Relaxed surfaces of YHfSn (P4/nmm)

Miller indices refer to the conventional cell with roughly a = 4.3 Å, c = 8.1 Å. A slab's termination, or an adsorbate's site, needn't be the most stable one. Unless it was free, the lattice is the bulk crystal's, which may come from another functional.

A (001) slab (4 Hf, 4 Sn and 4 Y atoms), relaxed in PBEsol:
12
Lattice="4.3019 0 0 0 4.3019 0 0 0 28.8722" pbc="T T F"
Y 1.075 1.075 7.753
Sn 3.226 3.226 8.197
Hf 3.226 1.075 10.383
Hf 1.075 3.226 10.383
Sn 1.075 1.075 12.542
Y 3.226 3.226 13.146
Y 1.075 1.075 15.727
Sn 3.226 3.226 16.33
Hf 3.226 1.075 18.489
Hf 1.075 3.226 18.489
Sn 1.075 1.075 20.675
Y 3.226 3.226 21.119

A (111) slab (10 Hf, 10 Sn and 10 Y atoms), relaxed in PBEsol:
30
Lattice="6.0838 0 0 3.0419 8.6391 0 0 0 28.0226" pbc="T T F"
Sn 6.084 0.336 7.569
Y 3.042 0.926 7.971
Hf 4.589 6.553 8.44
Hf 7.579 6.553 8.44
Y 6.084 3.405 8.776
Sn 3.042 4.004 8.817
Sn 6.084 7.987 10.576
Y 3.042 8.536 10.723
Hf 4.568 5.426 11.192
Hf 7.6 5.426 11.192
Y 3.042 2.339 11.586
Sn 6.084 2.884 11.804
Sn 3.042 6.894 13.366
Y 6.084 7.462 13.611
Hf 4.563 4.355 14.011
Hf 7.604 4.355 14.011
Y 6.084 1.248 14.412
Sn 3.042 1.815 14.657
Sn 6.084 5.825 16.218
Y 3.042 6.37 16.437
Hf 1.516 3.284 16.831
Hf 4.568 3.284 16.831
Y 3.042 0.174 17.299
Sn 6.084 0.723 17.446
Sn 3.042 4.705 19.206
Y 6.084 5.304 19.246
Hf 1.495 2.157 19.583
Hf 4.589 2.157 19.583
Y 3.042 7.783 20.052
Sn 6.084 8.374 20.454

A (110) slab (20 Hf, 20 Sn and 20 Y atoms), relaxed in PBEsol:
60
Lattice="6.0838 0 0 0 16.1717 0 0 0 30.5095" pbc="T T F"
Hf 1.521 0 7.921
Hf 4.563 0 7.921
Sn 0 2.239 9.073
Sn 3.042 6.05 9.121
Sn 0 10.122 9.121
Sn 3.042 13.933 9.073
Y 3.042 2.754 9.171
Y 0 5.393 9.236
Y 3.042 10.779 9.236
Y 0 13.418 9.171
Hf 1.521 0 10.75
Hf 4.563 0 10.75
Hf 1.521 8.086 10.686
Hf 4.563 8.086 10.686
Sn 3.042 2.181 12.198
Y 0 2.792 12.191
Y 3.042 5.36 12.229
Sn 0 5.974 12.224
Sn 3.042 10.198 12.224
Y 0 10.812 12.229
Y 3.042 13.38 12.191
Sn 0 13.991 12.198
Hf 1.521 0 13.69
Hf 4.563 0 13.69
Hf 1.521 8.086 13.786
Hf 4.563 8.086 13.786
Sn 0 2.153 15.221
Y 3.042 2.757 15.235
Y 0 13.415 15.235
Sn 3.042 14.019 15.221
Y 0 5.329 15.274
Sn 3.042 5.933 15.289
Sn 0 10.239 15.289
Y 3.042 10.843 15.274
Hf 1.521 0 16.723
Hf 4.563 0 16.723
Hf 1.521 8.086 16.819
Hf 4.563 8.086 16.819
Sn 3.042 2.112 18.286
Y 0 2.726 18.281
Y 3.042 5.294 18.318
Sn 0 5.905 18.311
Sn 3.042 10.267 18.311
Y 0 10.878 18.318
Y 3.042 13.446 18.281
Sn 0 14.06 18.286
Hf 1.521 0 19.823
Hf 4.563 0 19.823
Hf 1.521 8.086 19.76
Hf 4.563 8.086 19.76
Y 3.042 2.693 21.274
Y 0 5.332 21.338
Y 3.042 10.839 21.338
Y 0 13.479 21.274
Sn 0 2.036 21.388
Sn 3.042 5.847 21.437
Sn 0 10.325 21.437
Sn 3.042 14.136 21.388
Hf 1.521 8.086 22.588
Hf 4.563 8.086 22.588

A (211) slab (12 Hf, 12 Sn and 12 Y atoms), relaxed in PBEsol:
36
Lattice="9.159 0 0 4.0411 8.7293 0 0 0 26.1956" pbc="T T F"
Y 5.904 7.318 7.902
Hf 11.619 6.821 8.28
Sn 2.349 1.563 8.37
Sn 8.778 6.041 8.36
Hf 8.731 0.694 9.014
Y 5.247 0.222 9.189
Y 3.904 4.017 9.491
Hf 9.706 3.541 9.715
Sn 6.833 2.718 10.07
Sn 4.42 6.909 10.478
Hf 10.643 6.153 10.874
Y 7.243 5.637 11.074
Y 1.938 0.701 11.397
Hf 7.643 0.156 11.738
Sn 8.768 8.136 12.144
Sn 2.407 3.642 12.162
Hf 8.665 2.903 12.564
Y 5.249 2.395 12.776
Y 3.91 6.085 13.419
Hf 9.653 5.577 13.631
Sn 6.752 4.838 14.033
Sn 0.391 0.344 14.051
Hf 10.675 8.324 14.457
Y 7.221 7.78 14.799
Y 1.916 2.843 15.121
Hf 7.675 2.327 15.322
Sn 4.739 1.571 15.718
Sn 11.485 5.762 16.126
Hf 8.612 4.939 16.481
Y 5.255 4.463 16.704
Y 3.912 8.258 17.007
Hf 9.588 7.786 17.182
Sn 9.54 2.439 17.836
Sn 6.81 6.917 17.826
Hf 6.699 1.659 17.915
Y 3.255 1.162 18.293

A (100) slab (8 Hf, 8 Sn and 8 Y atoms), relaxed in PBEsol:
24
Lattice="4.3019 0 0 0 8.0859 0 0 0 30.3566" pbc="T T F"
Sn 3.226 5.956 7.605
Y 3.226 2.65 7.683
Hf 1.075 7.971 7.779
Sn 1.075 2.134 9.783
Y 1.075 5.318 9.767
Hf 3.226 8.075 9.848
Hf 1.075 0.001 11.978
Y 3.226 2.739 11.957
Sn 3.226 5.918 11.969
Sn 1.075 2.15 14.102
Y 1.075 5.329 14.11
Hf 3.226 8.084 14.103
Y 3.226 2.757 16.246
Hf 1.075 0.002 16.254
Sn 3.226 5.936 16.254
Hf 3.226 -0.001 18.379
Sn 1.075 2.168 18.388
Y 1.075 5.347 18.399
Hf 1.075 0.011 20.509
Y 3.226 2.767 20.589
Sn 3.226 5.952 20.574
Hf 3.226 0.115 22.578
Y 1.075 5.436 22.673
Sn 1.075 2.13 22.752

A (113) slab (12 Hf, 12 Sn and 12 Y atoms), relaxed in PBEsol:
36
Lattice="6.0838 0 0 3.0419 12.1926 0 0 0 27.4756" pbc="T T F"
Y 6.084 0.323 7.847
Sn 3.042 0.683 8.068
Hf 1.485 3.09 8.881
Hf 4.598 3.09 8.881
Sn 3.042 5.634 9.134
Y 6.084 10.174 9.709
Y 6.084 5.928 9.79
Sn 3.042 10.457 10.086
Hf 1.515 0.793 10.787
Hf 4.569 0.793 10.787
Sn 6.084 3.349 11.429
Y 3.042 7.739 11.539
Y 3.042 3.773 11.783
Sn 6.084 8.174 12.067
Hf 4.559 10.714 12.74
Hf 7.609 10.714 12.74
Sn 3.042 1.069 13.386
Y 6.084 5.531 13.642
Y 6.084 1.449 13.834
Sn 3.042 5.911 14.089
Hf 4.567 8.459 14.736
Hf 7.601 8.459 14.736
Sn 3.042 10.999 15.409
Y 3.042 3.207 15.693
Y 6.084 11.434 15.936
Sn 6.084 3.631 16.047
Hf 4.569 6.188 16.689
Hf 7.599 6.188 16.689
Sn 6.084 8.715 17.39
Y 6.084 1.052 17.685
Y 3.042 8.998 17.766
Sn 3.042 1.346 18.341
Hf 1.485 3.89 18.594
Hf 4.598 3.89 18.594
Sn 3.042 6.297 19.408
Y 6.084 6.657 19.629

A (311) slab (16 Hf, 16 Sn and 16 Y atoms), relaxed in PBEsol:
48
Lattice="9.159 0 0 -3.0973 12.1786 0 0 0 26.4635" pbc="T T F"
Y -1.231 10.352 7.94
Sn 1.669 9.047 8.232
Hf 4.497 9.837 8.251
Sn 2.36 1.077 8.778
Y 5.873 6.949 9.083
Hf 8.756 0.132 9.321
Hf 2.434 6.416 9.319
Sn -0.384 5.553 9.449
Y 2.159 11.834 9.436
Y 3.924 3.367 10.22
Hf 0.562 2.893 10.381
Sn 6.436 9.634 10.452
Sn 6.852 2.024 10.612
Y 0.08 8.265 10.84
Hf 3.53 8.831 10.758
Sn 4.393 6.093 11.608
Y -1.143 12.003 11.666
Hf 1.461 5.328 11.881
Hf 4.536 11.432 11.94
Y 7.249 4.776 12.041
Sn 1.618 10.588 12.242
Sn 2.418 2.638 12.8
Hf 8.682 1.837 13.095
Y 5.266 1.291 13.25
Y 5.914 8.34 13.214
Hf 2.498 7.794 13.369
Sn -0.397 6.994 13.664
Sn -2.694 11.222 14.221
Y 3.93 4.855 14.422
Hf 3.546 10.378 14.523
Hf 0.56 4.303 14.582
Y 0.067 9.807 14.797
Sn 6.786 3.538 14.856
Y 1.941 1.366 15.623
Hf 7.649 0.8 15.705
Sn 4.328 7.608 15.852
Sn 1.646 12.176 16.012
Hf 1.458 6.738 16.082
Y 7.256 6.264 16.244
Sn 2.405 4.078 17.014
Y 5.923 9.976 17.028
Hf -0.413 3.215 17.144
Hf 2.424 9.499 17.142
Y 5.306 2.683 17.381
Sn -0.339 8.554 17.685
Sn 0.351 0.584 18.231
Hf 3.585 11.973 18.212
Y 0.154 11.458 18.524

A (311) slab (16 Hf, 16 Sn and 16 Y atoms), relaxed in PBEsol:
48
Lattice="9.159 0 0 -3.0973 12.1786 0 0 0 25.3194" pbc="T T F"
Sn 6.4 9.797 7.668
Y 3.906 3.244 7.998
Hf 3.689 8.776 8.199
Sn 6.824 1.998 8.25
Hf 0.491 2.833 8.3
Y 0.042 8.31 8.282
Sn 4.488 6.074 8.918
Y -1.19 12.056 9.098
Hf 4.625 11.509 9.223
Sn 1.714 10.651 9.342
Hf 1.619 5.36 9.357
Y 7.312 4.74 9.522
Sn 2.409 2.569 10.511
Y 5.965 8.382 10.457
Hf 2.513 7.845 10.638
Hf 8.639 1.726 10.781
Y 5.234 1.194 10.864
Sn -0.376 7.005 10.958
Sn -2.714 11.215 11.677
Y 3.976 4.891 11.774
Hf 3.54 10.426 11.884
Hf 0.509 4.295 12.026
Y 0.134 9.883 12.031
Sn 6.767 3.47 12.315
Sn 4.413 7.681 13.005
Y 1.887 1.267 13.288
Hf 1.512 6.856 13.293
Hf 7.639 0.725 13.436
Y 7.204 6.26 13.545
Sn 1.637 12.114 13.643
Sn 2.397 4.146 14.361
Hf 2.541 9.425 14.539
Y 5.945 9.957 14.455
Hf -0.492 3.306 14.681
Sn -0.388 8.582 14.809
Y 5.214 2.769 14.862
Y 3.867 6.41 15.797
Sn 0.307 0.5 15.978
Hf 0.401 5.791 15.962
Hf 3.457 11.821 16.097
Y 0.113 11.274 16.221
Sn 6.692 5.077 16.401
Y 1.979 2.841 17.037
Hf 1.529 8.318 17.019
Hf 7.491 2.375 17.12
Sn 4.355 9.153 17.069
Y -1.886 7.907 17.321
Sn 4.779 1.354 17.651

A (110) slab (10 Hf, 10 Sn and 10 Y atoms), relaxed in PBEsol with the first 12 atoms held:
30
Lattice="6.0838 0 0 0 8.0859 0 0 0 28.9886" pbc="T T F"
Hf 1.521 0 12.213
Hf 4.563 0 12.213
Sn 0 2.148 13.734
Y 3.042 2.743 13.734
Y 0 5.343 13.734
Sn 3.042 5.938 13.734
Hf 1.521 0 15.255
Hf 4.563 0 15.255
Sn 3.042 2.148 16.776
Y 0 2.743 16.776
Y 3.042 5.343 16.776
Sn 0 5.938 16.776
Sn 0 2.07 7.58
Sn 3.042 6.016 7.58
Y 3.042 2.839 7.717
Y 0 5.247 7.717
Hf 1.521 0 9.112
Hf 4.563 0 9.112
Sn 3.042 2.117 10.664
Y 0 2.75 10.69
Y 3.042 5.336 10.69
Sn 0 5.968 10.664
Hf 1.521 0 18.234
Hf 4.563 0 18.234
Y 3.042 2.679 19.804
Y 0 5.407 19.804
Sn 0 2.216 19.897
Sn 3.042 5.869 19.897
Hf 1.521 0 21.091
Hf 4.563 0 21.091

A (112) slab (10 Hf, 10 Sn and 10 Y atoms), relaxed in PBEsol:
30
Lattice="6.0838 0 0 0 10.119 0 0 0 25.8907" pbc="T T F"
Y 0 1.747 7.756
Sn 3.042 2.156 7.946
Sn 3.042 7.211 8.014
Hf 1.484 4.666 8.264
Hf 4.6 4.666 8.264
Y 0 7.638 8.59
Y 3.042 9.784 9.928
Sn 0 0.165 10.382
Hf 1.514 2.787 10.567
Hf 4.57 2.787 10.567
Sn 0 5.428 10.711
Y 3.042 5.921 10.976
Y 0 8.02 12.447
Sn 3.042 8.483 12.818
Hf 1.514 0.975 12.945
Hf 4.57 0.975 12.945
Sn 3.042 3.585 13.073
Y 0 4.049 13.444
Y 3.042 6.147 14.915
Sn 0 6.641 15.18
Hf 1.514 9.281 15.324
Hf 4.57 9.281 15.324
Sn 0 1.784 15.509
Y 3.042 2.284 15.963
Y 0 4.43 17.301
Hf 1.484 7.402 17.626
Hf 4.6 7.402 17.626
Sn 3.042 4.857 17.877
Sn 3.042 9.912 17.945
Y 0 0.202 18.135

A (321) slab (18 Hf, 18 Sn and 18 Y atoms), relaxed in PBEsol:
54
Lattice="10.119 0 0 0.9746 12.5285 0 0 0 25.7124" pbc="T T F"
Y 8.845 11.247 7.876
Sn 6.334 9.319 8.09
Sn 1.167 9.393 8.065
Hf 7.371 4.347 8.272
Hf 9.142 1.87 8.633
Y 8.752 7.499 8.698
Y 2.448 6.667 8.833
Sn 10.085 4.718 9.14
Hf 1.725 12.132 9.138
Sn 4.663 4.573 9.294
Hf 3.773 9.739 9.515
Y 2.168 2.672 9.805
Y 6.083 1.896 10.017
Hf 5.6 7.343 10.109
Sn 4.469 12.503 10.359
Sn 9.283 12.384 10.644
Hf 7.39 5.039 10.918
Y 6.776 10.507 11.019
Y 10.737 9.678 11.172
Hf 9.202 2.663 11.426
Sn 2.98 7.701 11.62
Sn 8.177 7.835 11.671
Hf 0.88 0.306 12.007
Y 10.547 5.845 12.045
Y 4.259 4.98 12.413
Hf 3.718 10.475 12.555
Sn 1.737 3.132 12.813
Sn 6.553 2.918 12.9
Hf 5.547 8.104 13.157
Y 4.031 1.071 13.3
Y 7.862 0.206 13.668
Hf 7.41 5.745 13.705
Sn 1.087 10.744 14.042
Sn 6.284 10.878 14.092
Hf 9.207 3.388 14.286
Y 8.647 8.901 14.54
Y 2.488 8.073 14.693
Hf 0.9 1.011 14.795
Sn 10.101 6.195 15.068
Sn 4.796 6.076 15.353
Hf 3.665 11.236 15.604
Y 2.207 4.155 15.696
Y 6.122 3.379 15.908
Hf 5.491 8.84 16.197
Sn 3.627 1.478 16.419
Sn 8.324 1.333 16.573
Hf 7.539 6.448 16.574
Y 6.817 11.912 16.879
Y 10.632 11.081 17.014
Hf 9.267 4.181 17.079
Hf 0.919 1.703 17.44
Sn 8.098 9.186 17.648
Sn 2.93 9.26 17.622
Y 10.538 7.332 17.836

A (312) slab (16 Hf, 16 Sn and 16 Y atoms), relaxed in PBEsol:
48
Lattice="10.119 0 0 2.8035 11.4694 0 0 0 25.6957" pbc="T T F"
Sn 7.737 9.032 7.666
Hf 7.425 6.226 8.002
Y 6.129 3.12 8.156
Y 10.251 7.382 8.765
Sn 8.442 1.306 8.936
Sn 3.552 1.473 8.869
Hf 9.105 4.198 9.138
Hf 5.549 10.15 9.108
Y 4.395 6.867 9.218
Sn 1.716 5.031 9.969
Y 8.632 11.187 9.989
Hf 0.961 2.064 10.161
Hf 7.346 7.962 10.445
Y 12.557 10.405 10.449
Sn 6.519 5.03 10.498
Y 3.994 3.359 11.297
Sn 10.003 8.823 11.496
Hf 2.757 0.155 11.591
Hf 9.194 5.855 11.612
Sn 4.729 8.699 11.63
Y 7.934 2.601 11.817
Y 2.21 6.967 12.427
Hf 0.929 3.766 12.711
Sn 10.223 0.847 12.843
Sn 5.383 1.039 12.852
Hf 7.361 9.589 12.985
Y 6.08 6.389 13.269
Y 10.475 10.754 13.879
Hf 2.73 1.731 14.105
Sn 3.561 4.656 14.066
Hf 9.215 7.5 14.084
Sn 8.406 4.532 14.199
Y 4.296 9.997 14.399
Y 5.852 2.951 15.246
Sn 11.891 8.325 15.197
Hf 11.063 5.393 15.251
Hf 7.329 11.292 15.534
Y 9.777 2.169 15.707
Sn 6.574 8.325 15.726
Y 3.895 6.488 16.478
Hf 2.741 3.206 16.588
Hf 9.305 9.157 16.557
Sn 1.934 0.413 16.827
Sn 7.164 0.58 16.759
Y 8.158 5.973 16.931
Y 12.28 10.235 17.54
Hf 10.984 7.129 17.694
Sn 10.672 4.323 18.03
